Relaxed structures from a DFT study of SiH4 adsorbed on Mo(110) precovered with 4.5 N(CH3)2 per nm²

They can include metastable forms and reference structures, such as a clean host or a free molecule. Learned potentials proposed many of the starting structures, and made any amorphous part.

A slab (C10H34Mo64N5Si), relaxed in rev-vdW-DF2 with the first 32 atoms held:
114
Lattice="10.9074 0 0 -3.6358 10.2836 0 0 0 27.5" pbc="T T F"
Mo 0 0 6
Mo 2.727 0 6
Mo 5.454 0 6
Mo 8.181 0 6
Mo -0.909 2.571 6
Mo 1.818 2.571 6
Mo 4.545 2.571 6
Mo 7.272 2.571 6
Mo -1.818 5.142 6
Mo 0.909 5.142 6
Mo 3.636 5.142 6
Mo 6.363 5.142 6
Mo -2.727 7.713 6
Mo 0 7.713 6
Mo 2.727 7.713 6
Mo 5.454 7.713 6
Mo 0.909 1.285 8.226
Mo 3.636 1.285 8.226
Mo 6.363 1.285 8.226
Mo 9.089 1.285 8.226
Mo 0 3.856 8.226
Mo 2.727 3.856 8.226
Mo 5.454 3.856 8.226
Mo 8.181 3.856 8.226
Mo -0.909 6.427 8.226
Mo 1.818 6.427 8.226
Mo 4.545 6.427 8.226
Mo 7.272 6.427 8.226
Mo -1.818 8.998 8.226
Mo 0.909 8.998 8.226
Mo 3.636 8.998 8.226
Mo 6.363 8.998 8.226
Mo 4.541 2.566 10.405
Mo -1.821 5.149 10.419
Mo 0.904 5.143 10.445
Mo 6.382 5.13 10.427
Mo -2.725 7.728 10.446
Mo -0.002 7.73 10.415
Mo 2.709 7.72 10.449
Mo 0.018 0.004 10.45
Mo 2.713 0.014 10.477
Mo -0.884 2.557 10.498
Mo 1.81 2.555 10.526
Mo 7.22 2.582 10.459
Mo 3.685 5.114 10.46
Mo 5.431 7.737 10.489
Mo 1.836 10.268 10.501
Mo 4.564 10.273 10.481
Mo 6.298 1.342 12.542
Mo 9.114 1.261 12.539
Mo 2.791 3.858 12.531
Mo 1.838 6.428 12.52
Mo -1.884 9.033 12.512
Mo 8.178 3.858 12.595
Mo -0.867 6.426 12.592
Mo 4.543 6.411 12.551
Mo 7.195 6.496 12.616
Mo 0.95 8.993 12.646
Mo 3.591 1.173 12.694
Mo -0.053 3.869 12.672
Mo 6.349 9.008 12.697
Mo 3.642 8.942 12.885
Mo 1.017 1.478 13.035
Mo 5.431 3.822 13.004
H 8.089 3.876 14.405
Si 8.685 5.483 14.444
H -0.927 6.656 14.401
H -1.387 8.79 14.445
H 7.341 6.528 14.457
N 2.098 8.728 14.486
N 5.163 9.152 14.515
N 2.49 0.717 14.577
H 8.548 0.987 14.624
N 0.533 3.088 14.605
H 2.296 6.583 14.604
H 2.431 4.155 14.664
H 5.543 0.476 15.038
N 5.409 3.838 15.017
H 5.276 7.117 15.055
C -1.547 9.691 15.11
C 8.915 0.127 15.238
H 6.704 2.18 15.219
C 1.48 4.025 15.231
C 1.988 7.464 15.218
H 9.514 2.476 15.262
H 1.006 5.016 15.322
H 4.121 5.477 15.324
H 3.336 2.454 15.425
C 5.359 8.102 15.521
H -2.584 9.686 15.493
C 1.973 9.77 15.507
H 9.952 0.301 15.567
H 0.962 7.305 15.597
C 2.881 1.514 15.746
C -0.452 2.839 15.671
C 6.181 2.92 15.838
C 4.762 4.795 15.896
H 8.767 5.439 15.943
H 6.366 8.169 15.981
H -0.89 9.39 15.951
H 8.271 0.16 16.14
H 2.688 7.429 16.076
H 1.061 9.61 16.111
H 1.783 3.704 16.244
H -0.674 3.774 16.217
H 2.823 9.741 16.213
H 3.63 0.97 16.345
H 4.614 8.197 16.336
H 2.023 1.705 16.416
H -0.057 2.117 16.414
H 6.951 3.472 16.418
H 5.51 5.391 16.457
H 5.533 2.392 16.567
H 4.134 4.274 16.651

A slab (C10H34Mo64N5Si), relaxed in rev-vdW-DF2 with the first 32 atoms held:
114
Lattice="10.9074 0 0 -3.6358 10.2836 0 0 0 27.5" pbc="T T F"
Mo 0 0 6
Mo 2.727 0 6
Mo 5.454 0 6
Mo 8.181 0 6
Mo -0.909 2.571 6
Mo 1.818 2.571 6
Mo 4.545 2.571 6
Mo 7.272 2.571 6
Mo -1.818 5.142 6
Mo 0.909 5.142 6
Mo 3.636 5.142 6
Mo 6.363 5.142 6
Mo -2.727 7.713 6
Mo 0 7.713 6
Mo 2.727 7.713 6
Mo 5.454 7.713 6
Mo 0.909 1.285 8.226
Mo 3.636 1.285 8.226
Mo 6.363 1.285 8.226
Mo 9.089 1.285 8.226
Mo 0 3.856 8.226
Mo 2.727 3.856 8.226
Mo 5.454 3.856 8.226
Mo 8.181 3.856 8.226
Mo -0.909 6.427 8.226
Mo 1.818 6.427 8.226
Mo 4.545 6.427 8.226
Mo 7.272 6.427 8.226
Mo -1.818 8.998 8.226
Mo 0.909 8.998 8.226
Mo 3.636 8.998 8.226
Mo 6.363 8.998 8.226
Mo 4.539 2.564 10.408
Mo 0.902 5.143 10.444
Mo 6.38 5.131 10.425
Mo 9.085 5.148 10.418
Mo -2.723 7.727 10.447
Mo -0.001 7.73 10.413
Mo 2.71 7.721 10.448
Mo 0.019 0.003 10.453
Mo 2.714 0.011 10.482
Mo -0.885 2.557 10.497
Mo 1.807 2.557 10.525
Mo 7.219 2.582 10.461
Mo 3.684 5.115 10.459
Mo 5.431 7.738 10.488
Mo 1.837 10.267 10.502
Mo 4.564 10.276 10.477
Mo 6.298 1.335 12.545
Mo 9.112 1.262 12.541
Mo 2.786 3.86 12.528
Mo 1.837 6.429 12.517
Mo 4.549 6.412 12.548
Mo -1.858 9.001 12.52
Mo 8.176 3.857 12.596
Mo -0.864 6.432 12.594
Mo 7.195 6.483 12.612
Mo 3.581 1.157 12.692
Mo -0.06 3.882 12.681
Mo 0.951 8.99 12.66
Mo 6.348 9.006 12.681
Mo 3.64 8.94 12.885
Mo 0.998 1.503 13.036
Mo 5.425 3.821 12.983
H 8.076 3.901 14.41
Si 8.712 5.487 14.445
H -1.018 6.798 14.368
H 7.343 6.49 14.458
N 2.106 8.703 14.495
H -2.353 9.131 14.476
N 5.17 9.15 14.507
N 2.429 0.734 14.566
H 8.563 0.987 14.624
N 0.534 3.094 14.604
H 2.33 6.559 14.583
H 2.457 4.114 14.663
N 5.407 3.82 15
H 5.288 7.114 15.043
H 5.545 0.439 15.081
C -1.593 9.702 15.096
C 8.932 0.124 15.231
H 6.688 2.151 15.185
C 1.504 4.006 15.232
C 1.999 7.428 15.205
H 9.518 2.488 15.273
H 1.052 5.005 15.332
H 4.139 5.471 15.321
H -0.738 9.048 15.334
H 3.418 2.401 15.418
C 5.366 8.099 15.51
C 1.989 9.728 15.535
H 9.973 0.293 15.551
H 0.97 7.251 15.57
C 2.913 1.484 15.734
C -0.441 2.838 15.678
C 6.181 2.897 15.812
C 4.779 4.782 15.886
H 8.816 5.452 15.944
H 6.372 8.168 15.974
H -2.188 9.832 16.028
H 8.295 0.158 16.139
H 2.689 7.385 16.072
H 1.805 3.67 16.24
H -0.648 3.767 16.239
H 1.09 9.55 16.154
H 2.853 9.696 16.225
H 3.639 0.881 16.301
H 4.618 8.19 16.323
H 2.085 1.711 16.431
H -0.044 2.102 16.404
H 6.967 3.44 16.378
H 5.537 5.372 16.44
H 5.539 2.376 16.552
H 4.154 4.268 16.648

A slab (C10H34Mo64N5Si), relaxed in rev-vdW-DF2 with the first 32 atoms held:
114
Lattice="10.9074 0 0 -3.6358 10.2836 0 0 0 27.5" pbc="T T F"
Mo 0 0 6
Mo 2.727 0 6
Mo 5.454 0 6
Mo 8.181 0 6
Mo -0.909 2.571 6
Mo 1.818 2.571 6
Mo 4.545 2.571 6
Mo 7.272 2.571 6
Mo -1.818 5.142 6
Mo 0.909 5.142 6
Mo 3.636 5.142 6
Mo 6.363 5.142 6
Mo -2.727 7.713 6
Mo 0 7.713 6
Mo 2.727 7.713 6
Mo 5.454 7.713 6
Mo 0.909 1.285 8.226
Mo 3.636 1.285 8.226
Mo 6.363 1.285 8.226
Mo 9.089 1.285 8.226
Mo 0 3.856 8.226
Mo 2.727 3.856 8.226
Mo 5.454 3.856 8.226
Mo 8.181 3.856 8.226
Mo -0.909 6.427 8.226
Mo 1.818 6.427 8.226
Mo 4.545 6.427 8.226
Mo 7.272 6.427 8.226
Mo -1.818 8.998 8.226
Mo 0.909 8.998 8.226
Mo 3.636 8.998 8.226
Mo 6.363 8.998 8.226
Mo 10.905 0.001 10.444
Mo 4.545 2.555 10.407
Mo 6.359 5.135 10.401
Mo -2.72 7.725 10.435
Mo -0.004 7.715 10.419
Mo -0.893 2.573 10.466
Mo 1.797 2.574 10.497
Mo 7.234 2.602 10.486
Mo -1.804 5.115 10.482
Mo 0.902 5.146 10.463
Mo 3.678 5.111 10.483
Mo 2.708 7.715 10.459
Mo 5.419 7.738 10.494
Mo -0.911 10.282 10.458
Mo 1.841 10.267 10.488
Mo 4.56 10.274 10.474
Mo 9.132 1.28 12.542
Mo 6.3 1.353 12.547
Mo 2.743 3.874 12.544
Mo -1.842 9.003 12.53
Mo 3.61 1.211 12.636
Mo 8.192 3.859 12.576
Mo -0.846 6.419 12.618
Mo 1.839 6.439 12.563
Mo 4.523 6.411 12.568
Mo 7.229 6.442 12.58
Mo 0.951 9.024 12.639
Mo 0.931 1.334 12.675
Mo 6.339 8.971 12.677
Mo 3.642 9 12.879
Mo 5.458 3.848 12.966
Mo 0.004 3.852 12.953
H 6.859 6.644 14.335
N 2.315 1.059 14.414
H -0.682 6.457 14.462
N 2.087 9.019 14.494
H -1.272 9.17 14.541
N 5.173 9.216 14.505
H 8.619 1.07 14.57
Si 8.559 6.457 14.722
H 5.653 0.843 14.795
H 2.193 6.922 14.81
H 2.588 3.09 14.951
N -0.009 3.867 14.972
N 5.448 3.915 14.974
C -1.518 10.089 15.141
C 9.018 0.211 15.172
H 7.001 2.51 15.237
H 1.666 5.116 15.241
H 3.932 5.36 15.224
H 4.981 7.215 15.153
H 9.143 2.753 15.292
H 10.077 0.384 15.426
C 2.502 2.1 15.425
C 1.928 7.847 15.358
C 2.014 10.185 15.375
C 5.252 8.194 15.557
H -2.537 9.994 15.554
H 8.447 5.285 15.651
H -2.36 7.592 15.717
H 0.888 7.758 15.722
C 6.337 3.148 15.834
C 0.821 4.717 15.811
C 4.64 4.771 15.825
C -0.923 3.159 15.857
H 3.43 1.915 15.999
H 6.271 8.125 15.985
H -0.811 9.989 15.99
H 1.08 10.187 15.969
H 8.434 0.295 16.112
H 1.659 2.127 16.138
H 2.852 10.197 16.095
H 0.226 5.563 16.212
H 2.601 7.885 16.236
H -0.408 2.339 16.399
H 6.963 3.829 16.443
H 5.285 5.457 16.411
H 4.561 8.444 16.384
H 5.758 2.512 16.537
H -1.33 3.847 16.622
H 4.063 4.167 16.556
H 1.214 4.157 16.683

A slab (C10H34Mo64N5Si), relaxed in rev-vdW-DF2 with the first 32 atoms held:
114
Lattice="10.9074 0 0 -3.6358 10.2836 0 0 0 27.5" pbc="T T F"
Mo 0 0 6
Mo 2.727 0 6
Mo 5.454 0 6
Mo 8.181 0 6
Mo -0.909 2.571 6
Mo 1.818 2.571 6
Mo 4.545 2.571 6
Mo 7.272 2.571 6
Mo -1.818 5.142 6
Mo 0.909 5.142 6
Mo 3.636 5.142 6
Mo 6.363 5.142 6
Mo -2.727 7.713 6
Mo 0 7.713 6
Mo 2.727 7.713 6
Mo 5.454 7.713 6
Mo 0.909 1.285 8.226
Mo 3.636 1.285 8.226
Mo 6.363 1.285 8.226
Mo 9.089 1.285 8.226
Mo 0 3.856 8.226
Mo 2.727 3.856 8.226
Mo 5.454 3.856 8.226
Mo 8.181 3.856 8.226
Mo -0.909 6.427 8.226
Mo 1.818 6.427 8.226
Mo 4.545 6.427 8.226
Mo 7.272 6.427 8.226
Mo -1.818 8.998 8.226
Mo 0.909 8.998 8.226
Mo 3.636 8.998 8.226
Mo 6.363 8.998 8.226
Mo 1.826 2.553 10.42
Mo 4.569 2.551 10.444
Mo 9.066 5.148 10.432
Mo 0.907 5.151 10.438
Mo 8.178 7.715 10.419
Mo 1.831 10.267 10.441
Mo 8.152 0.016 10.472
Mo 10.901 0.011 10.504
Mo 7.282 2.549 10.494
Mo -0.892 2.558 10.472
Mo 3.662 5.131 10.46
Mo 6.311 5.14 10.468
Mo -0.009 7.728 10.458
Mo 2.751 7.706 10.497
Mo 5.439 7.732 10.464
Mo -0.909 10.268 10.475
Mo 3.674 1.285 12.527
Mo 2.74 3.825 12.502
Mo 0.013 3.862 12.54
Mo 8.179 3.876 12.527
Mo 6.353 9.009 12.545
Mo -0.932 6.44 12.625
Mo 1.775 6.419 12.583
Mo 7.215 6.447 12.569
Mo 0.892 1.289 12.659
Mo 6.431 1.358 12.666
Mo 5.44 3.877 12.722
Mo 3.57 8.944 12.678
Mo -1.739 9.033 12.75
Mo 0.918 9.003 12.691
Mo 9.138 1.277 12.894
Mo 4.481 6.36 12.91
H 0.341 5.622 13.746
H 2.847 1.285 14.392
H 2.419 4.312 14.414
H 7.031 6.382 14.403
N -0.158 1.488 14.545
N 7.625 1.585 14.484
N 4.083 7.808 14.514
N -0.295 9.443 14.498
H 8.369 3.641 14.576
N 4.58 4.774 14.602
H -0.359 3.644 14.713
Si -2.306 6.644 14.739
H 6.071 8.569 14.713
H 2.12 7.103 14.936
C 3.394 0.521 15.037
C 7.686 2.909 15.091
C 3.324 4.185 15.085
H -3.364 9.756 15.086
H 6.689 3.34 15.184
H 3.407 9.968 15.164
H 4.423 0.848 15.268
C -0.053 2.745 15.296
C 5.24 8.183 15.331
H 3.452 3.13 15.38
H 0.058 7.538 15.389
C 3.021 7.465 15.463
C 0.041 0.438 15.554
C 7.234 0.682 15.568
H 0.976 2.898 15.668
H 6.37 5.272 15.683
H -2.615 7.806 15.655
C -0.049 8.591 15.679
H 8.791 5.551 15.784
C 5.35 4.921 15.854
H 5.66 7.337 15.892
H 2.801 0.606 15.968
H 6.303 1.044 16.049
H 2.941 4.726 15.975
H 8.132 2.868 16.105
H 2.726 8.346 16.061
H 4.973 8.966 16.057
H 10.06 0.331 16.201
H 0.886 0.694 16.22
H -0.722 2.747 16.179
H 3.348 6.695 16.179
H 0.87 8.918 16.194
H 8.005 0.641 16.363
H 5.393 3.955 16.396
H -0.881 8.685 16.399
H 4.849 5.621 16.545

A slab (C10H34Mo64N5Si), relaxed in rev-vdW-DF2 with the first 32 atoms held:
114
Lattice="10.9074 0 0 -3.6358 10.2836 0 0 0 27.5" pbc="T T F"
Mo 0 0 6
Mo 2.727 0 6
Mo 5.454 0 6
Mo 8.181 0 6
Mo -0.909 2.571 6
Mo 1.818 2.571 6
Mo 4.545 2.571 6
Mo 7.272 2.571 6
Mo -1.818 5.142 6
Mo 0.909 5.142 6
Mo 3.636 5.142 6
Mo 6.363 5.142 6
Mo -2.727 7.713 6
Mo 0 7.713 6
Mo 2.727 7.713 6
Mo 5.454 7.713 6
Mo 0.909 1.285 8.226
Mo 3.636 1.285 8.226
Mo 6.363 1.285 8.226
Mo 9.089 1.285 8.226
Mo 0 3.856 8.226
Mo 2.727 3.856 8.226
Mo 5.454 3.856 8.226
Mo 8.181 3.856 8.226
Mo -0.909 6.427 8.226
Mo 1.818 6.427 8.226
Mo 4.545 6.427 8.226
Mo 7.272 6.427 8.226
Mo -1.818 8.998 8.226
Mo 0.909 8.998 8.226
Mo 3.636 8.998 8.226
Mo 6.363 8.998 8.226
Mo 8.18 0.017 10.44
Mo -1.822 5.154 10.436
Mo 0.926 5.151 10.441
Mo 6.356 5.156 10.446
Mo -2.727 7.722 10.443
Mo 7.269 10.275 10.427
Mo -0.9 2.569 10.455
Mo 1.814 2.576 10.451
Mo 4.549 2.566 10.483
Mo 7.268 2.575 10.475
Mo 3.632 5.124 10.458
Mo -0.021 7.729 10.488
Mo 2.718 7.731 10.503
Mo 5.436 7.713 10.475
Mo -0.89 10.263 10.489
Mo 1.833 10.266 10.458
Mo 1.874 6.379 12.542
Mo 6.331 9.039 12.521
Mo 3.713 1.23 12.554
Mo 0.884 1.257 12.623
Mo 9.102 1.275 12.645
Mo 0.045 3.878 12.613
Mo 8.105 3.903 12.566
Mo -0.958 6.431 12.579
Mo 6.449 1.287 12.653
Mo 5.362 3.834 12.658
Mo 2.723 3.858 12.719
Mo 7.253 6.423 12.654
Mo 4.64 6.482 12.688
Mo -1.835 9.002 12.674
Mo 3.531 8.956 12.699
Mo 0.833 8.981 12.894
H -1.276 4.747 13.641
N 7.934 1.594 14.44
H 7.315 3.652 14.415
H 0.805 1.148 14.496
N 4.036 3.618 14.484
N 6.143 6.744 14.49
N 2.279 8.745 14.535
H 4.322 1.475 14.583
H -0.357 6.555 14.594
N -0.801 8.68 14.552
H 6.171 8.941 14.56
H 2.172 6.572 14.657
Si 0.619 2.752 14.769
C 7.812 2.892 15.085
H 4.021 5.631 15.123
H 5.99 0.473 15.202
C 4.205 2.376 15.233
H 6.12 4.764 15.236
C -0.901 7.355 15.168
C 6.215 8.022 15.191
H 4.529 9.917 15.184
H 2.606 0.376 15.293
H -1.945 7.054 15.348
C 2.326 7.486 15.275
C 8.407 0.657 15.478
H 8.763 3.282 15.48
C 3.75 4.643 15.505
C 6.447 5.756 15.543
H 9.495 0.742 15.636
C -1.213 9.63 15.603
C 2.121 9.762 15.589
H 5.136 2.4 15.833
H -0.482 2.616 15.791
H 1.727 2.925 15.761
H 2.684 4.643 15.786
H 7.529 5.723 15.771
H 3.307 7.356 15.77
H 7.149 8.106 15.778
H -2.291 9.539 15.828
H 3.367 2.197 15.927
H 7.09 2.85 15.927
H 5.367 8.138 15.896
H 1.097 9.758 15.982
H -0.383 7.321 16.148
H 1.554 7.455 16.064
H 7.92 0.878 16.447
H 4.327 4.446 16.427
H 2.794 9.545 16.438
H 5.923 6.02 16.481
H -0.676 9.427 16.551

A slab (C10H34Mo64N5Si), relaxed in rev-vdW-DF2 with the first 32 atoms held:
114
Lattice="10.9074 0 0 -3.6358 10.2836 0 0 0 27.5" pbc="T T F"
Mo 0 0 6
Mo 2.727 0 6
Mo 5.454 0 6
Mo 8.181 0 6
Mo -0.909 2.571 6
Mo 1.818 2.571 6
Mo 4.545 2.571 6
Mo 7.272 2.571 6
Mo -1.818 5.142 6
Mo 0.909 5.142 6
Mo 3.636 5.142 6
Mo 6.363 5.142 6
Mo -2.727 7.713 6
Mo 0 7.713 6
Mo 2.727 7.713 6
Mo 5.454 7.713 6
Mo 0.909 1.285 8.226
Mo 3.636 1.285 8.226
Mo 6.363 1.285 8.226
Mo 9.089 1.285 8.226
Mo 0 3.856 8.226
Mo 2.727 3.856 8.226
Mo 5.454 3.856 8.226
Mo 8.181 3.856 8.226
Mo -0.909 6.427 8.226
Mo 1.818 6.427 8.226
Mo 4.545 6.427 8.226
Mo 7.272 6.427 8.226
Mo -1.818 8.998 8.226
Mo 0.909 8.998 8.226
Mo 3.636 8.998 8.226
Mo 6.363 8.998 8.226
Mo 2.706 0.012 10.44
Mo -0.888 2.559 10.445
Mo 1.838 2.559 10.435
Mo 6.359 5.133 10.444
Mo 5.436 0.022 10.489
Mo 8.148 0.033 10.488
Mo 10.875 0.025 10.469
Mo 7.304 2.529 10.501
Mo 4.545 2.558 10.491
Mo 0.919 5.15 10.475
Mo 3.623 5.152 10.472
Mo 9.084 5.152 10.463
Mo -2.714 7.694 10.461
Mo 0.022 7.706 10.452
Mo 2.724 7.714 10.45
Mo 5.472 7.702 10.45
Mo -0.013 3.825 12.522
Mo 8.171 3.802 12.548
Mo 5.496 3.856 12.548
Mo -1.814 9.02 12.526
Mo 3.61 8.999 12.546
Mo 6.382 8.976 12.537
Mo 4.626 6.428 12.551
Mo 0.907 8.951 12.56
Mo 0.915 1.235 12.664
Mo 3.584 1.381 12.66
Mo 2.749 3.962 12.701
Mo -0.92 6.349 12.684
Mo 1.779 6.445 12.683
Mo 7.313 6.49 12.699
Mo 6.295 1.244 12.922
Mo 9.064 1.269 12.915
N -0.237 1.349 14.498
N 4.665 1.332 14.532
N 2.477 5.435 14.491
N -2.235 6.425 14.465
H 4.411 8.955 14.485
N 7.666 0.822 14.582
H 4.623 5.843 14.587
H -0.289 3.471 14.691
H 8.504 4.324 14.792
H -1.911 8.521 14.774
H 4.894 3.424 14.882
H 0.931 9.495 14.871
H 6.947 9.561 14.969
H 0.445 5.241 15.076
C 3.68 5.885 15.198
C 4.038 9.763 15.181
C -0.003 2.567 15.27
C -2.082 7.587 15.345
C -0.047 0.238 15.435
C 4.365 0.176 15.386
C 4.468 2.525 15.37
H 7.346 2.77 15.358
C 8.511 5.274 15.359
C 1.426 5.441 15.524
H 1.057 2.653 15.568
H 3.393 2.72 15.555
H 3.554 6.904 15.608
H 3.056 9.479 15.587
H 3.298 0.172 15.683
C 7.567 1.757 15.714
H 1.009 0.164 15.758
H 7.563 5.342 15.93
H 3.918 5.208 16.046
H 1.371 6.436 16.011
H -1.206 7.457 16.014
H 7.927 7.746 15.975
H 4.773 9.694 16.004
H -1.562 5.202 16.088
H -0.622 2.613 16.19
H 4.973 0.182 16.314
H 10.248 0.381 16.349
H 8.505 1.771 16.296
H 1.637 4.694 16.317
H 6.765 1.446 16.406
H 4.965 2.42 16.355
H 1.996 1.754 17.961
H -1.489 9.613 18.104
Si 2.5 0.612 18.776
H 3.981 0.712 18.907
H 1.879 0.652 20.129

A slab (C10H34Mo64N5Si), relaxed in rev-vdW-DF2 with the first 32 atoms held:
114
Lattice="10.9074 0 0 -3.6358 10.2836 0 0 0 27.5" pbc="T T F"
Mo 0 0 6
Mo 2.727 0 6
Mo 5.454 0 6
Mo 8.181 0 6
Mo -0.909 2.571 6
Mo 1.818 2.571 6
Mo 4.545 2.571 6
Mo 7.272 2.571 6
Mo -1.818 5.142 6
Mo 0.909 5.142 6
Mo 3.636 5.142 6
Mo 6.363 5.142 6
Mo -2.727 7.713 6
Mo 0 7.713 6
Mo 2.727 7.713 6
Mo 5.454 7.713 6
Mo 0.909 1.285 8.226
Mo 3.636 1.285 8.226
Mo 6.363 1.285 8.226
Mo 9.089 1.285 8.226
Mo 0 3.856 8.226
Mo 2.727 3.856 8.226
Mo 5.454 3.856 8.226
Mo 8.181 3.856 8.226
Mo -0.909 6.427 8.226
Mo 1.818 6.427 8.226
Mo 4.545 6.427 8.226
Mo 7.272 6.427 8.226
Mo -1.818 8.998 8.226
Mo 0.909 8.998 8.226
Mo 3.636 8.998 8.226
Mo 6.363 8.998 8.226
Mo 7.253 2.581 10.441
Mo 3.658 5.132 10.445
Mo 6.377 5.134 10.438
Mo 5.449 7.731 10.447
Mo 8.171 7.717 10.448
Mo 1.783 2.607 10.483
Mo 4.51 2.6 10.471
Mo 9.982 2.588 10.479
Mo -1.792 5.114 10.471
Mo 0.946 5.106 10.492
Mo -0.023 7.728 10.467
Mo 2.701 7.74 10.481
Mo -3.622 10.272 10.457
Mo -0.88 10.254 10.482
Mo 1.839 10.268 10.455
Mo 4.561 10.276 10.452
Mo 9.104 1.248 12.537
Mo 3.632 1.296 12.53
Mo 6.337 1.29 12.52
Mo -0.882 6.418 12.531
Mo 1.819 6.405 12.54
Mo 4.538 6.445 12.53
Mo 7.276 6.451 12.536
Mo 0.925 1.274 12.553
Mo 6.381 8.992 12.611
Mo 5.469 3.826 12.669
Mo 8.129 3.873 12.654
Mo -1.822 9.046 12.702
Mo 3.651 8.954 12.682
Mo -0.078 3.866 12.932
Mo 2.732 3.874 12.935
Mo 0.927 9.004 12.897
N 9.129 3.681 14.54
N 4.395 4.128 14.522
N -0.611 8.85 14.508
N 2.501 9.19 14.506
H 6.262 1.069 14.647
N 1.313 3.686 14.605
H 4.408 6.311 14.619
H 9.444 1.545 14.732
H -0.604 6.709 14.689
H 1.108 1.545 14.783
H 3.144 0.612 15
H 8.486 5.663 14.974
H 2.482 7.15 15.044
H 4.415 2.106 15.144
H 1.268 5.74 15.093
C 4.647 5.397 15.213
C 6.344 0.142 15.259
C 9.002 2.418 15.273
C -0.791 7.628 15.287
C 1.308 2.451 15.395
H 7.944 2.213 15.5
C 4.641 3.1 15.544
C 8.647 4.705 15.485
H 5.702 5.478 15.531
C 2.645 8.128 15.508
C -0.713 9.936 15.486
C 1.283 4.766 15.596
H 7.348 0.142 15.722
H -1.817 7.579 15.698
H 2.268 2.292 15.908
H 5.702 3.108 15.869
H 7.676 4.393 15.918
H 3.663 8.136 15.949
H -1.731 9.992 15.92
H 5.591 0.266 16.063
H 4.009 5.506 16.115
H -0.075 7.567 16.131
H 9.539 2.45 16.242
H 0.526 2.487 16.171
H 0.384 4.694 16.236
H 2.163 4.716 16.263
H -1.561 4.854 16.332
H 1.921 8.265 16.336
H 0 9.781 16.321
H 4.026 3.285 16.448
H 6.816 6.738 17.548
H -2.994 8.821 18.171
H -1.848 6.698 18.492
Si 7.736 7.385 18.528
H 7.161 7.278 19.898

A slab (C10H30Mo64N5), relaxed in rev-vdW-DF2 with the first 32 atoms held:
109
Lattice="10.9074 0 0 -3.6358 10.2836 0 0 0 27.5" pbc="T T F"
Mo 0 0 6
Mo 2.727 0 6
Mo 5.454 0 6
Mo 8.181 0 6
Mo -0.909 2.571 6
Mo 1.818 2.571 6
Mo 4.545 2.571 6
Mo 7.272 2.571 6
Mo -1.818 5.142 6
Mo 0.909 5.142 6
Mo 3.636 5.142 6
Mo 6.363 5.142 6
Mo -2.727 7.713 6
Mo 0 7.713 6
Mo 2.727 7.713 6
Mo 5.454 7.713 6
Mo 0.909 1.285 8.226
Mo 3.636 1.285 8.226
Mo 6.363 1.285 8.226
Mo 9.089 1.285 8.226
Mo 0 3.856 8.226
Mo 2.727 3.856 8.226
Mo 5.454 3.856 8.226
Mo 8.181 3.856 8.226
Mo -0.909 6.427 8.226
Mo 1.818 6.427 8.226
Mo 4.545 6.427 8.226
Mo 7.272 6.427 8.226
Mo -1.818 8.998 8.226
Mo 0.909 8.998 8.226
Mo 3.636 8.998 8.226
Mo 6.363 8.998 8.226
Mo 4.559 2.577 10.405
Mo 7.232 2.592 10.449
Mo -1.815 5.141 10.442
Mo 0.914 5.148 10.439
Mo 3.678 5.122 10.445
Mo 6.374 5.151 10.421
Mo -0.017 7.711 10.429
Mo 8.168 7.72 10.437
Mo 0.027 0.004 10.458
Mo 2.717 0.009 10.486
Mo -0.889 2.556 10.484
Mo 1.817 2.561 10.526
Mo 2.716 7.727 10.471
Mo 5.429 7.743 10.486
Mo 1.834 10.266 10.5
Mo 4.559 10.278 10.488
Mo 9.087 1.272 12.525
Mo 6.284 1.351 12.547
Mo 2.844 3.86 12.531
Mo 1.79 6.423 12.513
Mo 4.589 6.354 12.539
Mo -1.811 8.946 12.537
Mo -0.077 3.898 12.618
Mo 8.103 3.864 12.564
Mo -0.932 6.395 12.571
Mo 7.26 6.384 12.553
Mo 6.36 8.962 12.648
Mo 3.594 1.19 12.691
Mo 0.953 8.996 12.676
Mo 3.659 8.922 12.884
Mo 0.973 1.512 12.978
Mo 5.462 3.826 13.163
N 2.408 0.796 14.54
N 2.127 8.781 14.501
N 5.253 8.957 14.502
H -2.355 9.186 14.459
N 0.318 3.126 14.566
H 2.253 6.633 14.639
H 8.516 0.73 14.806
H 2.183 4.16 14.804
H 5.499 6.87 14.834
H 9.226 2.502 14.89
H 5.659 0.554 15.021
C -1.591 9.763 15.074
N 5.496 3.853 15.153
H 7.036 2.422 15.321
C 1.212 4.019 15.317
C 2.016 7.53 15.257
H -0.728 9.116 15.307
C 5.354 10.159 15.329
H 3.278 2.525 15.39
C -0.846 2.955 15.442
H 0.74 5.015 15.411
C 5.546 7.824 15.387
H 3.981 5.289 15.459
C 2.035 9.848 15.503
H 10.043 0.12 15.563
C 2.84 1.577 15.708
H 1.006 7.41 15.694
H -1.204 3.938 15.807
H 6.568 7.898 15.813
C 6.426 3.075 15.959
C 4.682 4.672 16.035
H -2.183 9.882 16.008
H 2.756 7.49 16.082
H 1.109 9.743 16.098
H 4.833 7.786 16.235
H 2.876 9.796 16.218
H 3.612 1.029 16.274
H -0.603 2.328 16.326
H 1.42 3.648 16.339
H 4.817 10.049 16.292
H 1.995 1.748 16.4
H 7.104 3.743 16.528
H 5.32 5.338 16.65
H 5.88 2.447 16.695
H 4.105 4.04 16.742
